Relaxed structures: P63/mmc WS2(0001) on P21/c As2S3(010)

11 cells of WS2(0001) on 2 of As2S3(010), with [14-50] along [100]; the film is strained by +3.5% and −1.2% in the plane and +0.0% along its normal. The learned potential PET-MAD placed the film on the substrate, for up to three pairs of terminations. DFT then relaxed up to 6 Å on each side of the interface, with the rest of the substrate held and the rest of the film rigid, and the same atoms of each slab alone.

The interface (32 As, 136 S and 44 W atoms), relaxed in r2SCAN+rVV10:
212
Lattice="8.5155 0 0 -0.0884 11.4716 0 0 0 56" pbc="T T F"
S 0.107 9.723 7.147
S 4.365 9.723 7.147
S 0.158 4.653 7.242
S 4.416 4.653 7.242
As 1.598 11.314 7.823
As 5.856 11.314 7.823
As 1.663 3.079 7.924
As 5.921 3.079 7.924
S 2.47 7.175 8.147
S 6.727 7.175 8.147
S 0.378 1.438 8.869
S 4.636 1.438 8.869
As 3.75 8.818 9.125
As 8.007 8.818 9.125
As 3.77 5.612 9.184
As 8.028 5.612 9.184
S 2.23 10.385 9.772
S 6.487 10.385 9.772
S 2.284 4.006 9.897
S 6.541 4.006 9.897
S 2.025 7.484 11.954
S 6.282 7.484 11.954
S 2.08 1.14 12.134
S 6.338 1.14 12.134
As 0.55 5.888 12.684
As 4.808 5.888 12.684
As 0.57 2.692 12.808
As 4.828 2.692 12.808
S 3.926 10.07 12.952
S 8.184 10.07 12.952
S 1.842 4.334 13.787
S 6.099 4.334 13.787
As 2.655 8.428 13.931
As 6.912 8.428 13.931
As 2.724 0.152 14.055
As 6.981 0.152 14.055
S 4.164 6.875 14.605
S 8.422 6.875 14.605
S 4.198 1.748 14.785
S 8.455 1.748 14.785
S -0.028 9.724 16.759
S 4.229 9.724 16.759
S 0.005 4.596 16.939
S 4.263 4.596 16.939
As 1.446 11.32 17.489
As 5.704 11.32 17.489
As 1.515 3.043 17.613
As 5.772 3.043 17.613
S 2.328 7.137 17.757
S 6.585 7.137 17.757
S 0.243 1.402 18.592
S 4.501 1.402 18.592
As 3.599 8.779 18.736
As 7.857 8.779 18.736
As 3.619 5.584 18.86
As 7.877 5.584 18.86
S 2.09 10.332 19.41
S 6.347 10.332 19.41
S 2.145 3.988 19.59
S 6.403 3.988 19.59
S 5.996 7.534 21.631
S 1.773 7.544 21.681
S 1.829 1.054 21.787
S 6.091 1.051 21.799
As 0.333 2.665 22.336
As 0.316 5.885 22.278
As 4.564 5.876 22.299
As 4.595 2.659 22.353
S 3.681 10.05 22.797
S 7.949 10.046 22.773
S 1.595 4.315 23.34
S 5.864 4.307 23.344
As 6.63 8.387 23.645
As 2.405 8.378 23.704
As 2.462 0.209 23.788
As 6.743 0.205 23.791
S 8.101 6.752 24.232
S 3.912 6.765 24.273
S 3.942 1.835 24.361
S 8.22 1.846 24.353
S 7.593 0.883 27.291
S 2.164 1.934 27.274
S 5.27 2.985 27.275
S 8.352 4.026 27.271
S 2.92 5.06 27.269
S 6.014 6.109 27.269
S 0.6 7.158 27.297
S 3.668 8.2 27.281
S 6.767 9.235 27.274
S 1.332 10.274 27.278
S 4.42 11.318 27.271
W 2.696 0.185 28.826
W 5.781 1.229 28.827
W 0.356 2.272 28.826
W 3.449 3.312 28.821
W 6.54 4.359 28.825
W 1.113 5.397 28.831
W 4.199 6.441 28.821
W 7.289 7.484 28.829
W 1.863 8.532 28.842
W 4.95 9.572 28.827
W 8.037 10.61 28.835
S 7.595 0.895 30.379
S 2.171 1.938 30.374
S 5.26 2.982 30.375
S 8.35 4.021 30.378
S 2.928 5.061 30.375
S 6.01 6.108 30.375
S 0.586 7.147 30.386
S 3.681 8.191 30.38
S 6.761 9.233 30.38
S 1.336 10.285 30.386
S 4.42 11.322 30.376
S 0.926 0.627 33.545
S 4.014 1.67 33.545
S 7.103 2.713 33.545
S 1.676 3.756 33.545
S 4.764 4.799 33.545
S 7.853 5.842 33.545
S 2.426 6.885 33.545
S 5.514 7.927 33.545
S 0.087 8.97 33.545
S 3.176 10.013 33.545
S 6.264 11.056 33.545
W 2.739 0.289 35.097
W 5.827 1.332 35.097
W 0.4 2.375 35.097
W 3.489 3.418 35.097
W 6.577 4.461 35.097
W 1.15 5.504 35.097
W 4.239 6.546 35.097
W 7.327 7.589 35.097
W 1.9 8.632 35.097
W 4.989 9.675 35.097
W 8.077 10.718 35.097
S 0.927 0.628 36.65
S 4.015 1.671 36.65
S 7.104 2.713 36.65
S 1.677 3.756 36.65
S 4.765 4.799 36.65
S 7.854 5.842 36.65
S 2.427 6.885 36.65
S 5.515 7.928 36.65
S 0.088 8.971 36.65
S 3.177 10.014 36.65
S 6.265 11.056 36.65
S 2.746 0.285 39.76
S 5.835 1.328 39.76
S 0.408 2.371 39.76
S 3.496 3.414 39.76
S 6.585 4.457 39.76
S 1.158 5.5 39.76
S 4.246 6.543 39.76
S 7.335 7.586 39.76
S 1.908 8.628 39.76
S 4.996 9.671 39.76
S 8.085 10.714 39.76
W 0.933 0.623 41.312
W 4.022 1.665 41.312
W 7.11 2.708 41.312
W 1.683 3.751 41.312
W 4.772 4.794 41.312
W 7.861 5.837 41.312
W 2.434 6.88 41.312
W 5.522 7.923 41.312
W 0.095 8.966 41.312
W 3.183 10.008 41.312
W 6.272 11.051 41.312
S 2.746 0.286 42.864
S 5.834 1.328 42.864
S 0.407 2.371 42.864
S 3.496 3.414 42.864
S 6.584 4.457 42.864
S 1.157 5.5 42.864
S 4.246 6.543 42.864
S 7.334 7.586 42.864
S 1.907 8.629 42.864
S 4.996 9.671 42.864
S 8.085 10.714 42.864
S 0.924 0.62 45.926
S 4.013 1.662 45.926
S 7.101 2.705 45.926
S 1.674 3.748 45.926
S 4.762 4.791 45.926
S 7.851 5.834 45.926
S 2.424 6.877 45.926
S 5.513 7.92 45.926
S 0.086 8.963 45.926
S 3.174 10.005 45.926
S 6.263 11.048 45.926
W 2.737 0.284 47.478
W 5.826 1.327 47.478
W 0.399 2.37 47.478
W 3.488 3.413 47.478
W 6.576 4.456 47.478
W 1.149 5.498 47.478
W 4.238 6.541 47.478
W 7.326 7.584 47.478
W 1.899 8.627 47.478
W 4.988 9.67 47.478
W 8.076 10.713 47.478
S 0.924 0.623 49.03
S 4.013 1.665 49.03
S 7.101 2.708 49.03
S 1.674 3.751 49.03
S 4.763 4.794 49.03
S 7.851 5.837 49.03
S 2.424 6.88 49.03
S 5.513 7.923 49.03
S 0.086 8.966 49.03
S 3.174 10.008 49.03
S 6.263 11.051 49.03

The strained slab of P63/mmc WS2(0001) alone (88 S and 44 W atoms), relaxed in r2SCAN+rVV10:
132
Lattice="8.5155 0 0 -0.0884 11.4716 0 0 0 35.84" pbc="T T F"
S 7.59 0.88 7.07
S 2.163 1.923 7.07
S 5.251 2.966 7.07
S 8.339 4.009 7.07
S 2.912 5.051 7.07
S 6.001 6.094 7.07
S 0.574 7.137 7.07
S 3.663 8.181 7.07
S 6.751 9.223 7.07
S 1.324 10.266 7.07
S 4.413 11.308 7.07
W 2.688 0.171 8.62
W 5.777 1.214 8.62
W 0.349 2.257 8.62
W 3.438 3.3 8.62
W 6.526 4.343 8.62
W 1.099 5.386 8.62
W 4.188 6.428 8.62
W 7.277 7.471 8.62
W 1.849 8.514 8.62
W 4.938 9.557 8.621
W 8.027 10.6 8.62
S 7.59 0.88 10.169
S 2.163 1.922 10.169
S 5.251 2.965 10.169
S 8.34 4.008 10.169
S 2.913 5.051 10.169
S 6.001 6.094 10.168
S 0.574 7.137 10.169
S 3.663 8.179 10.169
S 6.752 9.222 10.169
S 1.324 10.265 10.169
S 4.413 11.309 10.169
S 0.898 0.575 13.229
S 3.987 1.618 13.229
S 7.075 2.661 13.229
S 1.648 3.704 13.229
S 4.737 4.747 13.229
S 7.825 5.79 13.229
S 2.398 6.833 13.229
S 5.487 7.875 13.229
S 0.06 8.918 13.229
S 3.148 9.961 13.229
S 6.237 11.004 13.229
W 2.711 0.237 14.781
W 5.799 1.28 14.781
W 0.372 2.323 14.781
W 3.461 3.366 14.781
W 6.549 4.409 14.781
W 1.122 5.452 14.781
W 4.211 6.495 14.781
W 7.299 7.537 14.781
W 1.872 8.58 14.781
W 4.961 9.623 14.781
W 8.049 10.666 14.781
S 0.899 0.576 16.334
S 3.987 1.619 16.334
S 7.076 2.662 16.334
S 1.649 3.704 16.334
S 4.737 4.747 16.334
S 7.826 5.79 16.334
S 2.399 6.833 16.334
S 5.487 7.876 16.334
S 0.06 8.919 16.334
S 3.149 9.962 16.334
S 6.237 11.005 16.334
S 2.719 0.234 19.444
S 5.807 1.276 19.444
S 0.38 2.319 19.444
S 3.469 3.362 19.444
S 6.557 4.405 19.444
S 1.13 5.448 19.444
S 4.219 6.491 19.444
S 7.307 7.534 19.444
S 1.88 8.576 19.444
S 4.969 9.619 19.444
S 8.057 10.662 19.444
W 0.906 0.571 20.996
W 3.994 1.614 20.996
W 7.083 2.657 20.996
W 1.656 3.699 20.996
W 4.744 4.742 20.996
W 7.833 5.785 20.996
W 2.406 6.828 20.996
W 5.494 7.871 20.996
W 0.067 8.914 20.996
W 3.156 9.957 20.996
W 6.244 10.999 20.996
S 2.718 0.234 22.548
S 5.807 1.276 22.548
S 0.38 2.319 22.548
S 3.468 3.362 22.548
S 6.557 4.405 22.548
S 1.13 5.448 22.548
S 4.218 6.491 22.548
S 7.307 7.534 22.548
S 1.88 8.577 22.548
S 4.968 9.62 22.548
S 8.057 10.662 22.548
S 0.896 0.568 25.61
S 3.985 1.61 25.61
S 7.073 2.653 25.61
S 1.646 3.696 25.61
S 4.735 4.739 25.61
S 7.823 5.782 25.61
S 2.396 6.825 25.61
S 5.485 7.868 25.61
S 0.058 8.911 25.61
S 3.146 9.953 25.61
S 6.235 10.996 25.61
W 2.71 0.232 27.162
W 5.798 1.275 27.162
W 0.371 2.318 27.162
W 3.46 3.361 27.162
W 6.548 4.404 27.162
W 1.121 5.447 27.162
W 4.21 6.489 27.162
W 7.298 7.532 27.162
W 1.871 8.575 27.162
W 4.96 9.618 27.162
W 8.048 10.661 27.162
S 0.896 0.571 28.714
S 3.985 1.614 28.714
S 7.073 2.657 28.714
S 1.646 3.699 28.714
S 4.735 4.742 28.714
S 7.823 5.785 28.714
S 2.396 6.828 28.714
S 5.485 7.871 28.714
S 0.058 8.914 28.714
S 3.146 9.957 28.714
S 6.235 10.999 28.714
